Relaxed point defects in SmSrAl4 (F-43m)

Each is one defect in a periodic cell, named by the atoms that it adds and removes. Nearby atoms may have rearranged, and its site needn't be the most stable one. Unless it was free, the lattice is the bulk crystal's, which may come from another functional.

One interstitial H atom (Al8HSm2Sr2), relaxed in r2SCAN with the lattice free:
13
Lattice="-4.0601 -0.0391 4.047 4.057 -0.04 4.044 -0.001 8.1259 -0.0788" pbc="T T T"
Al 1.023 5.04 0.986
Sr -2.018 6.084 2.003
Al -0.971 1.075 2.901
Al 3.034 5.008 3.017
Al 1.017 7.052 2.986
H -1.853 8.053 3.949
Sm -0.01 4.005 4.004
Sm 4.009 8.069 3.962
Al 1.014 0.96 5.017
Al 3.033 3.002 4.987
Al -0.972 6.936 5.104
Sr -2.02 1.929 6.005
Al 1.022 2.97 7.019
